Relaxed surfaces of WRu2Os (Cmcm)

Miller indices refer to the conventional cell with roughly a = 5.5 Å, b = 9.5 Å, c = 4.4 Å. A slab's termination, or an adsorbate's site, needn't be the most stable one. Unless it was free, the lattice is the bulk crystal's, which may come from another functional.

A (010) slab (4 Os, 8 Ru and 4 W atoms), relaxed in RPBE:
16
Lattice="4.4024 0 0 0 5.5521 0 0 0 22.6821" pbc="T T F"
Ru 3.302 1.408 7.45
Ru 3.302 4.144 7.45
Os 1.101 2.776 8.132
W 1.101 0 8.23
Os 3.302 0 9.732
W 3.302 2.776 9.727
Ru 1.101 1.374 10.506
Ru 1.101 4.178 10.506
Ru 3.302 1.374 12.176
Ru 3.302 4.178 12.176
Os 1.101 0 12.951
W 1.101 2.776 12.955
W 3.302 0 14.452
Os 3.302 2.776 14.55
Ru 1.101 1.408 15.232
Ru 1.101 4.144 15.232

A (010) slab with N added as an adsorbate (1 N, 8 Os, 16 Ru and 8 W atoms), relaxed in RPBE with the first 16 atoms held:
33
Lattice="4.4024 5.5521 0 -4.4024 5.5521 0 0 0 22.6821" pbc="T T F"
Ru -1.101 1.408 6.2
Ru -1.101 4.144 6.2
Ru -1.101 6.96 6.2
Ru -1.101 9.696 6.2
Os 1.101 2.776 6.882
Os 1.101 8.328 6.882
W -3.302 5.552 6.98
W 1.101 5.552 6.98
W -1.101 2.776 8.477
Os -1.101 5.552 8.482
Os 3.302 5.552 8.482
W -1.101 8.328 8.477
Ru -3.302 4.178 9.256
Ru 1.101 4.178 9.256
Ru -3.302 6.927 9.256
Ru 1.101 6.927 9.256
Ru -1.091 4.181 10.938
Ru 3.297 4.169 10.923
Ru -1.091 6.924 10.938
Ru 3.297 6.936 10.923
W 1.111 2.774 11.678
Os -3.321 5.552 11.674
Os 1.094 5.552 11.728
W 1.111 8.33 11.678
W 3.353 5.552 13.196
Os -1.092 2.748 13.277
W -1.143 5.552 13.302
Os -1.091 8.356 13.277
Ru 1.096 1.438 13.954
Ru 1.14 4.12 14.035
Ru 1.141 6.985 14.035
Ru 1.096 9.666 13.954
N 0.081 5.552 14.844

A (010) slab with N added as an adsorbate (1 N, 8 Os, 16 Ru and 8 W atoms), relaxed in RPBE with the first 16 atoms held:
33
Lattice="4.4024 5.5521 0 -4.4024 5.5521 0 0 0 22.6821" pbc="T T F"
Ru -1.101 1.408 6.2
Ru -1.101 4.144 6.2
Ru -1.101 6.96 6.2
Ru -1.101 9.696 6.2
Os 1.101 2.776 6.882
Os 1.101 8.328 6.882
W -3.302 5.552 6.98
W 1.101 5.552 6.98
W -1.101 2.776 8.477
Os -1.101 5.552 8.482
Os 3.302 5.552 8.482
W -1.101 8.328 8.477
Ru -3.302 4.178 9.256
Ru 1.101 4.178 9.256
Ru -3.302 6.927 9.256
Ru 1.101 6.927 9.256
Ru -1.091 1.384 10.947
Ru -1.091 4.168 10.947
Ru 3.296 4.185 10.931
Ru -1.107 6.919 10.931
W 1.093 2.776 11.722
Os -3.303 5.554 11.686
Os 1.1 5.55 11.686
W 1.044 8.328 11.664
W 3.32 5.536 13.188
W -1.083 5.568 13.188
Os -1.069 8.328 13.285
Os -1.133 2.776 13.384
Ru 1.125 4.166 14.045
Ru -3.278 6.938 14.045
Ru 1.074 6.945 13.966
Ru 1.074 9.712 13.966
N 0.058 2.776 14.909

A (010) slab with O added as an adsorbate (1 O, 8 Os, 16 Ru and 8 W atoms), relaxed in RPBE with the first 16 atoms held:
33
Lattice="4.4024 5.5521 0 -4.4024 5.5521 0 0 0 22.6821" pbc="T T F"
Ru -1.101 1.408 6.2
Ru -1.101 4.144 6.2
Ru -1.101 6.96 6.2
Ru -1.101 9.696 6.2
Os 1.101 2.776 6.882
Os 1.101 8.328 6.882
W -3.302 5.552 6.98
W 1.101 5.552 6.98
W -1.101 2.776 8.477
Os -1.101 5.552 8.482
Os 3.302 5.552 8.482
W -1.101 8.328 8.477
Ru -3.302 4.178 9.256
Ru 1.101 4.178 9.256
Ru -3.302 6.927 9.256
Ru 1.101 6.927 9.256
Ru -1.093 4.184 10.943
Ru 3.298 4.17 10.924
Ru -1.093 6.92 10.943
Ru 3.298 6.933 10.924
W 1.114 2.781 11.69
Os -3.308 5.552 11.67
Os 1.098 5.552 11.715
W 1.114 8.323 11.69
W 3.343 5.552 13.196
Os -1.107 2.748 13.283
W -1.139 5.552 13.285
Os -1.107 8.356 13.283
Ru 1.087 1.437 13.951
Ru 1.148 4.13 14.019
Ru 1.148 6.973 14.019
Ru 1.087 9.666 13.951
O -0.035 5.551 14.935

A (010) slab with O added as an adsorbate (1 O, 8 Os, 16 Ru and 8 W atoms), relaxed in RPBE with the first 16 atoms held:
33
Lattice="4.4024 5.5521 0 -4.4024 5.5521 0 0 0 22.6821" pbc="T T F"
Ru -1.101 1.408 6.2
Ru -1.101 4.144 6.2
Ru -1.101 6.96 6.2
Ru -1.101 9.696 6.2
Os 1.101 2.776 6.882
Os 1.101 8.328 6.882
W -3.302 5.552 6.98
W 1.101 5.552 6.98
W -1.101 2.776 8.477
Os -1.101 5.552 8.482
Os 3.302 5.552 8.482
W -1.101 8.328 8.477
Ru -3.302 4.178 9.256
Ru 1.101 4.178 9.256
Ru -3.302 6.927 9.256
Ru 1.101 6.927 9.256
Ru -1.101 4.177 10.927
Ru -1.101 6.919 10.92
Ru 3.302 6.919 10.925
Ru -1.101 9.707 10.899
W 1.104 2.78 11.704
Os -3.315 5.546 11.705
Os 1.114 5.546 11.705
W 1.097 8.332 11.704
W -1.101 5.541 13.209
Os -1.101 2.811 13.287
W 3.302 5.528 13.278
Os -1.101 8.32 13.289
Ru 1.094 1.417 13.988
Ru 1.104 4.14 13.986
Ru 1.107 6.969 13.988
Ru 1.097 9.692 13.986
O 3.302 6.813 14.821

A (001) slab (4 Os, 8 Ru and 4 W atoms), relaxed in RPBE:
16
Lattice="5.5354 0 0 -2.751 4.8034 0 0 0 21.3436" pbc="T T F"
Ru 1.407 0.792 7.413
Ru 2.797 3.189 7.413
W 4.159 0.798 7.517
Os 0.015 3.2 7.451
Os 2.782 1.596 9.534
W -1.366 4.001 9.492
Ru -0.015 1.609 9.555
Ru 1.381 4.017 9.555
Ru 1.404 0.786 11.788
Os 0.002 3.208 11.809
Ru 2.8 3.195 11.788
W 4.151 0.803 11.852
W -1.375 4.006 13.826
Ru -0.012 1.614 13.931
Os 2.77 1.603 13.893
Ru 1.377 4.012 13.931

A (001) slab with N added as an adsorbate (1 N, 12 Os, 24 Ru and 12 W atoms), relaxed in RPBE with the first 24 atoms held:
49
Lattice="-8.2864 4.8034 0 -0.0335 -9.6069 0 0 0 21.3436" pbc="T T F"
Ru -2.772 -6.418 6.163
Ru -6.913 -4.012 6.163
Ru -1.377 -4.012 6.163
Os -8.305 -1.603 6.201
Ru -5.523 -1.614 6.163
Os -2.77 -1.603 6.201
Ru -4.128 0.792 6.163
Ru -8.274 3.189 6.163
Os -5.521 3.2 6.201
W -4.16 -4.006 6.267
W -6.911 0.798 6.267
W -1.376 0.798 6.267
W -1.4 -5.606 8.242
W -4.151 -0.803 8.242
W -6.902 4.001 8.242
Ru -0.049 -7.998 8.305
Ru -4.188 -5.59 8.305
Os -5.538 -3.208 8.284
Ru -2.8 -3.195 8.305
Ru -6.939 -0.786 8.305
Ru -1.404 -0.786 8.305
Os -8.289 1.596 8.284
Ru -5.551 1.609 8.305
Os -2.753 1.596 8.284
Ru -2.784 -6.414 10.53
Ru -6.922 -4.003 10.53
Ru -1.381 -4.013 10.533
Ru -5.529 -1.602 10.54
Os -2.771 -1.602 10.548
Ru -4.142 0.79 10.539
Ru -8.275 3.193 10.533
Os -0.031 -6.397 10.552
W -4.171 -3.999 10.587
W -6.921 0.803 10.566
W -1.388 0.804 10.587
Os -5.535 3.206 10.552
W -1.48 -5.645 12.562
W -6.942 -5.517 12.562
Os -5.533 -3.194 12.645
W -4.092 -0.837 12.575
Os -2.763 1.585 12.645
Ru -0.055 -7.975 12.676
Ru -4.211 -5.596 12.676
Ru -2.794 -3.212 12.68
Os -0.059 -3.174 12.69
Ru -6.931 -0.827 12.729
Ru -1.386 -0.782 12.68
Ru -5.511 1.622 12.729
N -6.97 0.832 13.751

A (001) slab with N added as an adsorbate (1 N, 12 Os, 24 Ru and 12 W atoms), relaxed in RPBE with the first 24 atoms held:
49
Lattice="-8.2864 4.8034 0 -0.0335 -9.6069 0 0 0 21.3436" pbc="T T F"
Ru -2.772 -6.418 6.163
Ru -6.913 -4.012 6.163
Ru -1.377 -4.012 6.163
Os -8.305 -1.603 6.201
Ru -5.523 -1.614 6.163
Os -2.77 -1.603 6.201
Ru -4.128 0.792 6.163
Ru -8.274 3.189 6.163
Os -5.521 3.2 6.201
W -4.16 -4.006 6.267
W -6.911 0.798 6.267
W -1.376 0.798 6.267
W -1.4 -5.606 8.242
W -4.151 -0.803 8.242
W -6.902 4.001 8.242
Ru -0.049 -7.998 8.305
Ru -4.188 -5.59 8.305
Os -5.538 -3.208 8.284
Ru -2.8 -3.195 8.305
Ru -6.939 -0.786 8.305
Ru -1.404 -0.786 8.305
Os -8.289 1.596 8.284
Ru -5.551 1.609 8.305
Os -2.753 1.596 8.284
Ru -2.782 -6.412 10.533
Ru -6.914 -4.018 10.522
Ru -1.387 -4.003 10.532
Ru -5.526 -1.612 10.522
Os -2.783 -1.594 10.545
Ru -4.131 0.795 10.543
Ru -8.278 3.197 10.528
W -1.412 -8.791 10.591
Os -0.027 -6.408 10.558
W -4.155 -3.995 10.589
W -6.923 0.807 10.59
Os -5.528 3.202 10.564
W -1.325 -5.534 12.635
Os -5.533 -3.202 12.631
W -4.178 -0.805 12.568
Os -8.294 1.615 12.646
W -6.925 3.992 12.57
Ru -4.243 -5.558 12.726
Ru -8.265 -3.231 12.665
Ru -2.808 -3.116 12.675
Ru -6.93 -0.791 12.678
Ru -1.409 -0.774 12.669
Os -2.775 1.535 12.697
Ru -5.601 1.593 12.674
N -2.726 -6.412 13.704

A (001) slab with O added as an adsorbate (1 O, 12 Os, 24 Ru and 12 W atoms), relaxed in RPBE with the first 24 atoms held:
49
Lattice="-8.2864 4.8034 0 -0.0335 -9.6069 0 0 0 21.3436" pbc="T T F"
Ru -2.772 -6.418 6.163
Ru -6.913 -4.012 6.163
Ru -1.377 -4.012 6.163
Os -8.305 -1.603 6.201
Ru -5.523 -1.614 6.163
Os -2.77 -1.603 6.201
Ru -4.128 0.792 6.163
Ru -8.274 3.189 6.163
Os -5.521 3.2 6.201
W -4.16 -4.006 6.267
W -6.911 0.798 6.267
W -1.376 0.798 6.267
W -1.4 -5.606 8.242
W -4.151 -0.803 8.242
W -6.902 4.001 8.242
Ru -0.049 -7.998 8.305
Ru -4.188 -5.59 8.305
Os -5.538 -3.208 8.284
Ru -2.8 -3.195 8.305
Ru -6.939 -0.786 8.305
Ru -1.404 -0.786 8.305
Os -8.289 1.596 8.284
Ru -5.551 1.609 8.305
Os -2.753 1.596 8.284
Ru -2.781 -6.412 10.533
Ru -6.912 -4.016 10.526
Ru -1.382 -4.007 10.538
Ru -5.523 -1.608 10.524
Os -2.78 -1.593 10.544
Ru -8.274 3.195 10.526
W -1.417 -8.793 10.6
Os -5.559 -6.398 10.57
Os -0.025 -6.402 10.561
W -4.158 -4 10.595
W -6.923 0.804 10.586
Ru -4.123 0.796 10.554
W -1.334 -5.544 12.625
Os -5.54 -3.21 12.63
Os -0.014 -3.202 12.647
W -4.165 -0.793 12.57
W -6.917 3.996 12.572
Ru -4.255 -5.552 12.727
Ru -8.275 -3.228 12.665
Ru -2.809 -3.127 12.672
Ru -6.939 -0.789 12.68
Ru -1.42 -0.776 12.668
Os -2.768 1.524 12.694
Ru -5.598 1.595 12.674
O -2.679 -6.388 13.83

A (001) slab with O added as an adsorbate (1 O, 12 Os, 24 Ru and 12 W atoms), relaxed in RPBE with the first 24 atoms held:
49
Lattice="-8.2864 4.8034 0 -0.0335 -9.6069 0 0 0 21.3436" pbc="T T F"
Ru -2.772 -6.418 6.163
Ru -6.913 -4.012 6.163
Ru -1.377 -4.012 6.163
Os -8.305 -1.603 6.201
Ru -5.523 -1.614 6.163
Os -2.77 -1.603 6.201
Ru -4.128 0.792 6.163
Ru -8.274 3.189 6.163
Os -5.521 3.2 6.201
W -4.16 -4.006 6.267
W -6.911 0.798 6.267
W -1.376 0.798 6.267
W -1.4 -5.606 8.242
W -4.151 -0.803 8.242
W -6.902 4.001 8.242
Ru -0.049 -7.998 8.305
Ru -4.188 -5.59 8.305
Os -5.538 -3.208 8.284
Ru -2.8 -3.195 8.305
Ru -6.939 -0.786 8.305
Ru -1.404 -0.786 8.305
Os -8.289 1.596 8.284
Ru -5.551 1.609 8.305
Os -2.753 1.596 8.284
Os -5.568 -6.396 10.549
Ru -2.781 -6.416 10.534
Ru -1.383 -4.004 10.534
Os -2.785 -1.597 10.549
Ru -4.136 0.788 10.528
Ru -8.275 3.198 10.528
W -1.422 -8.793 10.59
Os -0.022 -6.405 10.555
Ru -6.926 -4.008 10.55
W -4.163 -4.004 10.588
Ru -5.533 -1.605 10.55
W -6.931 0.8 10.59
W -6.938 -5.592 12.575
W -1.482 -5.558 12.617
Os -5.495 -3.232 12.646
W -4.165 -0.807 12.575
Os -2.818 1.554 12.63
Os -8.284 1.673 12.63
Ru -0.036 -8.04 12.726
Ru -4.191 -5.603 12.684
Ru -2.789 -3.185 12.684
Ru -6.896 -0.776 12.726
Ru -1.399 -0.773 12.662
Ru -5.56 1.599 12.662
O -0.179 -6.313 13.871
